Relaxed structures from a DFT study of Os on W's site at the 1/2⟨111⟩ edge dislocation in W (Im-3m)

They can include metastable forms and reference structures, such as a clean host or a free molecule. Learned potentials proposed many of the starting structures, and made any amorphous part.

The defect in the dipole's cell (OsW608), relaxed in PBEsol with the first 428 atoms held:
609
Lattice="39.8148 0 0 0.4843 31.2347 -2.5757 0 0 7.7272" pbc="T T T"
W 19.298 15.622 -1.289
W 0.711 15.689 -1.291
W 3.355 15.82 -1.294
W 16.659 15.759 -1.286
W 6.01 15.929 -1.294
W 14.012 15.882 -1.284
W 8.679 15.984 -1.291
W 11.351 15.967 -1.287
W 0.592 20.234 -1.29
W 3.272 20.339 -1.292
W 16.762 20.297 -1.286
W 5.967 20.417 -1.292
W 11.377 20.444 -1.288
W 14.076 20.389 -1.286
W 8.672 20.455 -1.29
W 0.388 24.712 -1.285
W 3.152 24.807 -1.289
W 16.925 24.777 -1.291
W 5.909 24.88 -1.291
W 8.663 24.918 -1.29
W 11.415 24.911 -1.289
W 14.168 24.861 -1.289
W 19.92 29.047 -1.291
W 40.011 29.091 -1.287
W 3.028 29.21 -1.289
W 17.08 29.177 -1.29
W 5.849 29.31 -1.29
W 14.257 29.289 -1.29
W 8.653 29.368 -1.291
W 11.45 29.361 -1.29
W 5.374 9.097 -0.057
W 7.901 9.272 -0.063
W 0.574 0.068 -0.001
W 17.627 0.074 -0.002
W 3.426 0.197 -0.001
W 14.772 0.211 -0.003
W 6.273 0.311 -0.003
W 11.928 0.324 0
W 9.102 0.365 -0.002
W 26.237 4.12 -0.001
W 29.012 4.095 0
W 31.789 4.123 0.001
W 23.455 4.192 0
W 34.573 4.195 0
W 20.657 4.295 0.002
W 37.372 4.295 -0.003
W 0.37 4.408 -0.006
W 17.84 4.415 0.005
W 3.21 4.536 -0.01
W 14.991 4.553 0.006
W 6.105 4.687 -0.01
W 12.079 4.715 -0.001
W 9.093 4.819 0
W 23.569 8.638 -0.002
W 26.292 8.576 -0.002
W 29.019 8.553 -0.001
W 31.748 8.574 0.001
W 34.474 8.634 0.002
W 20.855 8.729 0.001
W 37.193 8.722 -0.002
W 18.154 8.838 0.008
W 39.901 8.827 -0.008
W 2.76 8.949 -0.023
W 15.489 8.968 0.026
W 10.375 9.293 0.041
W 37.052 13.234 0.002
W 21.007 13.252 -0.003
W 18.364 13.384 -0.001
W 39.701 13.363 0
W 2.523 13.502 -0.004
W 15.731 13.528 0.002
W 5.157 13.643 -0.005
W 7.801 13.742 -0.004
W 13.098 13.666 0.002
W 10.452 13.753 0
W 18.472 17.949 0.001
W 39.592 17.923 -0.003
W 2.43 18.047 -0.005
W 5.097 18.148 -0.005
W 15.82 18.071 0.002
W 7.779 18.21 -0.003
W 10.468 18.217 0
W 13.151 18.166 0.002
W 2.308 22.552 -0.002
W 5.031 22.632 -0.004
W 15.933 22.578 -0.001
W 7.758 22.681 -0.003
W 10.486 22.687 -0.001
W 13.212 22.651 0
W 18.875 26.91 -0.005
W 39.164 26.873 0.003
W 2.158 26.983 0
W 16.072 27.02 -0.002
W 4.952 27.076 -0.002
W 7.733 27.134 -0.003
W 10.508 27.145 -0.002
W 13.285 27.104 -0.001
W 21.919 31.124 0
W 36.119 31.087 -0.002
W 38.972 31.217 -0.001
W 12.895 9.13 0.063
W 7.845 6.914 1.249
W 25.276 1.925 1.288
W 28.078 1.872 1.288
W 30.875 1.887 1.288
W 22.458 2.027 1.288
W 33.685 1.962 1.288
W 36.509 2.071 1.286
W 19.623 2.152 1.289
W 39.346 2.193 1.285
W 2.385 2.325 1.284
W 16.77 2.29 1.288
W 13.895 2.44 1.286
W 5.261 2.468 1.286
W 8.141 2.579 1.282
W 11.014 2.568 1.288
W 28.098 6.325 1.287
W 30.85 6.332 1.288
W 22.591 6.436 1.289
W 25.346 6.362 1.287
W 33.605 6.383 1.288
W 19.829 6.534 1.292
W 36.365 6.465 1.286
W 17.058 6.646 1.3
W 39.13 6.564 1.281
W 2.091 6.674 1.271
W 4.908 6.789 1.259
W 14.248 6.765 1.31
W 11.331 6.902 1.325
W 25.418 10.831 1.284
W 28.12 10.79 1.286
W 30.826 10.796 1.288
W 33.528 10.847 1.29
W 22.728 10.913 1.284
W 36.219 10.936 1.29
W 20.054 11.022 1.287
W 38.894 11.047 1.287
W 17.401 11.149 1.293
W 1.731 11.175 1.279
W 4.355 11.326 1.27
W 14.775 11.3 1.302
W 6.958 11.479 1.267
W 9.565 11.543 1.288
W 12.173 11.461 1.306
W 38.766 15.598 1.287
W 1.592 15.734 1.284
W 17.539 15.714 1.289
W 14.896 15.844 1.292
W 4.239 15.86 1.281
W 12.24 15.945 1.29
W 6.899 15.955 1.283
W 9.57 15.986 1.287
W 1.483 20.271 1.284
W 17.653 20.261 1.288
W 4.169 20.369 1.283
W 6.868 20.435 1.285
W 12.278 20.431 1.289
W 14.973 20.361 1.29
W 9.574 20.457 1.287
W 1.309 24.746 1.289
W 17.845 24.745 1.283
W 4.072 24.835 1.286
W 15.086 24.836 1.286
W 6.828 24.898 1.285
W 9.58 24.921 1.286
W 12.332 24.899 1.287
W 38.115 29.006 1.289
W 1.141 29.131 1.288
W 18.025 29.135 1.285
W 3.97 29.246 1.286
W 6.786 29.336 1.285
W 12.383 29.343 1.285
W 15.196 29.255 1.286
W 9.586 29.374 1.285
W 3.644 8.994 2.544
W 6.228 9.16 2.504
W 8.746 9.3 2.54
W 18.579 0.028 2.575
W 1.525 0.112 2.575
W 4.377 0.238 2.574
W 15.724 0.166 2.573
W 7.218 0.338 2.571
W 12.874 0.291 2.574
W 10.042 0.362 2.574
W 27.163 4.106 2.575
W 29.937 4.099 2.576
W 32.716 4.143 2.576
W 24.384 4.164 2.575
W 35.505 4.226 2.575
W 21.591 4.258 2.577
W 38.308 4.331 2.572
W 1.313 4.449 2.568
W 18.781 4.373 2.579
W 15.946 4.505 2.583
W 4.167 4.583 2.566
W 7.089 4.737 2.574
W 13.058 4.661 2.581
W 10.076 4.81 2.566
W 24.476 8.614 2.573
W 27.2 8.563 2.574
W 29.928 8.555 2.576
W 32.656 8.59 2.577
W 21.758 8.696 2.575
W 35.381 8.661 2.577
W 19.052 8.8 2.581
W 38.098 8.755 2.572
W 0.982 8.865 2.564
W 16.375 8.921 2.593
W 13.754 9.07 2.625
W 11.222 9.255 2.642
W 21.891 13.211 2.572
W 19.244 13.339 2.574
W 37.936 13.276 2.577
W 0.766 13.408 2.574
W 16.608 13.479 2.577
W 3.401 13.55 2.571
W 13.976 13.623 2.578
W 6.037 13.683 2.571
W 11.336 13.732 2.577
W 8.685 13.758 2.573
W 0.66 17.966 2.572
W 16.705 18.033 2.577
W 3.317 18.084 2.57
W 14.043 18.138 2.578
W 5.99 18.174 2.571
W 8.675 18.219 2.573
W 11.364 18.205 2.576
W 0.498 22.487 2.577
W 16.838 22.548 2.574
W 3.215 22.581 2.572
W 14.12 22.63 2.576
W 5.939 22.653 2.572
W 8.667 22.688 2.573
W 11.395 22.68 2.575
W 40.102 26.911 2.577
W 3.09 27.016 2.574
W 17.005 26.986 2.572
W 5.88 27.1 2.573
W 8.658 27.144 2.573
W 11.433 27.137 2.574
W 14.212 27.08 2.574
W 22.871 31.078 2.576
W 37.07 31.13 2.574
W 20.015 31.216 2.575
W 3.022 6.712 3.841
W 5.87 6.835 3.829
W 5.223 11.382 3.842
W 7.826 11.514 3.846
W 26.212 1.9 3.864
W 29.01 1.869 3.864
W 31.81 1.906 3.864
W 23.399 1.989 3.863
W 34.625 1.996 3.863
W 20.57 2.109 3.864
W 37.454 2.111 3.861
W 0.48 2.236 3.86
W 17.724 2.243 3.864
W 3.342 2.372 3.86
W 14.856 2.39 3.862
W 6.223 2.512 3.862
W 11.973 2.532 3.86
W 9.099 2.584 3.859
W 26.263 6.345 3.862
W 29.015 6.322 3.863
W 31.768 6.345 3.864
W 23.51 6.408 3.863
W 34.524 6.407 3.863
W 20.75 6.499 3.866
W 37.286 6.497 3.86
W 0.238 6.599 3.854
W 17.984 6.607 3.872
W 15.193 6.724 3.884
W 8.96 6.919 3.85
W 12.319 6.864 3.899
W 26.318 10.813 3.861
W 29.022 10.786 3.862
W 31.728 10.808 3.864
W 23.624 10.882 3.859
W 34.427 10.874 3.866
W 20.943 10.983 3.861
W 37.113 10.971 3.865
W 18.283 11.105 3.866
W 39.78 11.088 3.86
W 2.609 11.222 3.852
W 15.648 11.246 3.874
W 13.041 11.413 3.883
W 10.437 11.53 3.874
W 39.646 15.643 3.862
W 18.419 15.668 3.863
W 2.473 15.778 3.858
W 15.778 15.802 3.867
W 5.124 15.897 3.857
W 13.127 15.916 3.867
W 7.788 15.974 3.86
W 10.46 15.981 3.864
W 2.377 20.306 3.859
W 15.868 20.331 3.865
W 5.068 20.395 3.859
W 7.77 20.447 3.861
W 13.178 20.412 3.865
W 10.476 20.453 3.863
W 2.231 24.778 3.863
W 16.005 24.808 3.861
W 4.99 24.859 3.861
W 7.746 24.911 3.861
W 10.498 24.919 3.862
W 13.25 24.882 3.862
W 39.063 29.049 3.864
W 18.971 29.092 3.86
W 2.086 29.171 3.863
W 16.137 29.217 3.861
W 4.91 29.28 3.861
W 13.319 29.319 3.861
W 7.72 29.356 3.861
W 10.518 29.371 3.861
W 16.676 0.12 5.149
W 5.325 0.277 5.149
W 13.822 0.253 5.149
W 8.161 0.356 5.148
W 36.438 4.259 5.149
W 39.246 4.369 5.146
W 2.259 4.491 5.142
W 5.133 4.634 5.141
W 11.078 4.768 5.137
W 25.384 8.593 5.149
W 39.001 8.79 5.146
W 1.873 8.905 5.135
W 4.513 9.043 5.108
W 7.064 9.223 5.073
W 20.125 13.295 5.148
W 1.645 13.455 5.149
W 4.278 13.598 5.146
W 6.918 13.717 5.147
W 1.544 18.008 5.147
W 4.206 18.118 5.146
W 6.884 18.195 5.147
W 17.742 22.515 5.148
W 4.122 22.608 5.147
W 6.848 22.669 5.148
W 17.939 26.949 5.147
W 6.806 27.119 5.148
W 9.583 27.148 5.149
W 15.141 27.052 5.149
W 39.438 0.025 5.15
W 2.475 0.155 5.151
W 10.984 0.347 5.151
W 25.311 4.14 5.151
W 28.088 4.098 5.151
W 30.863 4.108 5.152
W 22.524 4.224 5.152
W 33.644 4.167 5.151
W 19.72 4.334 5.154
W 16.896 4.459 5.158
W 14.028 4.606 5.156
W 8.095 4.783 5.159
W 28.11 8.556 5.15
W 30.838 8.562 5.152
W 33.565 8.611 5.153
W 22.663 8.666 5.15
W 36.287 8.69 5.151
W 19.952 8.763 5.154
W 17.263 8.878 5.163
W 14.616 9.017 5.187
W 12.057 9.2 5.225
W 9.556 9.3 5.156
W 36.167 13.195 5.154
W 38.819 13.319 5.152
W 17.486 13.431 5.151
W 14.854 13.577 5.154
W 12.218 13.703 5.154
W 9.568 13.762 5.15
W 17.589 17.992 5.153
W 14.932 18.106 5.154
W 9.572 18.221 5.15
W 12.259 18.189 5.153
W 1.403 22.52 5.151
W 15.027 22.606 5.151
W 9.577 22.69 5.15
W 12.304 22.668 5.151
W 1.223 26.947 5.152
W 4.022 27.047 5.15
W 12.358 27.123 5.15
W 35.168 31.045 5.15
W 20.968 31.17 5.151
W 38.021 31.173 5.15
W 27.145 1.883 6.44
W 29.943 1.875 6.44
W 32.746 1.932 6.439
W 24.338 1.955 6.439
W 35.567 2.032 6.438
W 21.515 2.067 6.44
W 18.675 2.197 6.44
W 38.399 2.151 6.436
W 1.431 2.28 6.436
W 15.814 2.339 6.439
W 4.301 2.42 6.437
W 12.933 2.49 6.436
W 7.182 2.55 6.436
W 10.057 2.582 6.439
W 27.181 6.332 6.438
W 29.933 6.325 6.439
W 24.428 6.383 6.439
W 32.686 6.362 6.44
W 35.444 6.435 6.438
W 21.671 6.467 6.441
W 38.208 6.53 6.435
W 1.163 6.636 6.426
W 18.907 6.569 6.446
W 3.961 6.749 6.413
W 6.849 6.882 6.393
W 27.219 10.799 6.437
W 29.924 10.788 6.439
W 32.629 10.825 6.441
W 21.835 10.947 6.436
W 24.52 10.855 6.435
W 35.324 10.903 6.442
W 38.005 11.008 6.439
W 0.849 11.131 6.433
W 19.167 11.063 6.44
W 16.523 11.196 6.447
W 3.483 11.273 6.424
W 6.089 11.435 6.417
W 8.694 11.537 6.429
W 16.128 6.685 6.456
W 13.293 6.811 6.466
W 10.273 6.922 6.451
W 13.906 11.357 6.457
W 11.304 11.501 6.455
W 27.293 19.747 -1.302
W 29.898 19.707 -1.283
W 32.502 19.818 -1.262
W 24.693 19.896 -1.307
W 22.075 20.049 -1.298
W 35.11 19.974 -1.274
W 37.746 20.112 -1.283
W 19.43 20.181 -1.29
W 28.316 24.264 -1.284
W 25.297 24.436 -1.319
W 34.642 24.495 -1.265
W 22.466 24.56 -1.306
W 37.435 24.606 -1.277
W 19.689 24.674 -1.297
W 28.542 28.649 -1.289
W 25.667 28.749 -1.287
W 31.41 28.687 -1.286
W 34.295 28.824 -1.288
W 22.782 28.905 -1.289
W 37.165 28.963 -1.286
W 31.783 24.364 -1.246
W 26.555 22.066 -0.078
W 29.024 13.023 -0.001
W 31.712 13.049 0.002
W 23.664 13.138 -0.004
W 26.338 13.056 -0.004
W 34.39 13.125 0.003
W 26.38 17.544 -0.002
W 29.027 17.485 -0.001
W 31.677 17.531 0.001
W 34.316 17.649 0.003
W 23.743 17.669 -0.005
W 21.112 17.814 -0.002
W 36.95 17.789 0.001
Os 29.032 21.869 -0.004
W 23.984 22.231 -0.039
W 34.073 22.206 0.042
W 36.718 22.338 0.015
W 21.336 22.367 -0.014
W 18.644 22.48 -0.005
W 39.41 22.451 0.004
W 27.527 26.449 0.012
W 30.503 26.437 -0.01
W 24.567 26.64 -0.008
W 33.468 26.614 0.01
W 21.7 26.785 -0.008
W 36.338 26.752 0.008
W 27.613 30.892 -0.002
W 30.433 30.882 0.002
W 24.775 30.989 0
W 33.268 30.964 0.001
W 31.506 22.046 0.079
W 25.468 15.326 1.282
W 28.136 15.262 1.285
W 30.808 15.271 1.289
W 33.472 15.349 1.293
W 22.818 15.443 1.283
W 36.122 15.466 1.291
W 20.178 15.576 1.285
W 28.16 19.715 1.28
W 30.766 19.735 1.3
W 25.557 19.837 1.261
W 33.366 19.873 1.307
W 22.949 20 1.275
W 35.984 20.023 1.298
W 20.314 20.14 1.283
W 38.629 20.154 1.289
W 29.689 24.262 1.287
W 26.25 24.379 1.25
W 32.737 24.415 1.322
W 23.399 24.521 1.267
W 35.576 24.532 1.308
W 20.611 24.637 1.277
W 38.358 24.642 1.296
W 29.496 28.646 1.291
W 26.628 28.703 1.288
W 32.371 28.728 1.287
W 23.741 28.854 1.287
W 35.255 28.872 1.289
W 20.871 29.001 1.285
W 27.378 21.99 2.483
W 24.846 22.175 2.523
W 27.232 13.037 2.572
W 29.921 13.026 2.577
W 24.554 13.107 2.571
W 32.606 13.069 2.578
W 35.278 13.16 2.579
W 27.256 17.504 2.576
W 29.909 17.491 2.574
W 24.619 17.624 2.57
W 32.557 17.566 2.576
W 35.193 17.696 2.579
W 21.989 17.766 2.572
W 37.829 17.834 2.575
W 19.353 17.905 2.576
W 29.847 21.933 2.627
W 32.357 22.09 2.642
W 22.221 22.324 2.556
W 34.949 22.252 2.606
W 19.545 22.444 2.569
W 37.612 22.377 2.586
W 28.529 26.403 2.579
W 31.504 26.497 2.575
W 25.539 26.581 2.571
W 22.65 26.74 2.567
W 34.433 26.663 2.585
W 37.284 26.794 2.582
W 19.814 26.871 2.57
W 25.724 30.949 2.574
W 28.553 30.876 2.576
W 31.375 30.901 2.579
W 34.217 31.003 2.576
W 26.426 19.788 3.839
W 23.822 19.946 3.846
W 27.258 24.326 3.826
W 24.345 24.479 3.841
W 21.537 24.599 3.849
W 26.357 15.301 3.859
W 29.026 15.252 3.863
W 31.697 15.292 3.866
W 23.701 15.402 3.859
W 34.357 15.385 3.867
W 21.058 15.531 3.86
W 37.004 15.51 3.865
W 29.029 19.697 3.862
W 31.632 19.772 3.888
W 34.237 19.922 3.881
W 21.196 20.095 3.857
W 36.863 20.069 3.87
W 18.543 20.222 3.863
W 39.516 20.195 3.863
W 30.769 24.315 3.904
W 33.694 24.456 3.889
W 36.507 24.569 3.88
W 18.766 24.71 3.857
W 39.281 24.678 3.869
W 27.587 28.664 3.861
W 30.451 28.654 3.869
W 24.705 28.8 3.864
W 33.332 28.774 3.863
W 36.211 28.919 3.865
W 21.826 28.954 3.862
W 28.128 13.028 5.149
W 25.445 13.078 5.147
W 22.777 13.174 5.147
W 30.799 17.495 5.15
W 25.5 17.582 5.15
W 22.867 17.718 5.147
W 28.216 21.94 5.096
W 25.705 22.115 5.088
W 23.107 22.278 5.123
W 20.442 22.406 5.142
W 23.604 26.692 5.143
W 20.755 26.829 5.144
W 26.67 30.916 5.149
W 30.818 13.033 5.153
W 33.498 13.097 5.154
W 28.145 17.495 5.152
W 33.438 17.605 5.155
W 36.072 17.742 5.154
W 20.233 17.86 5.151
W 38.71 17.879 5.15
W 30.684 21.976 5.243
W 33.213 22.151 5.207
W 35.833 22.295 5.172
W 38.509 22.415 5.158
W 29.501 26.397 5.152
W 26.527 26.515 5.153
W 32.494 26.559 5.158
W 35.388 26.709 5.161
W 38.226 26.835 5.156
W 29.493 30.872 5.152
W 32.32 30.929 5.154
W 23.825 31.032 5.152
W 27.245 15.277 6.436
W 29.917 15.259 6.44
W 32.587 15.315 6.444
W 24.584 15.363 6.433
W 35.24 15.425 6.443
W 21.937 15.486 6.435
W 37.885 15.554 6.44
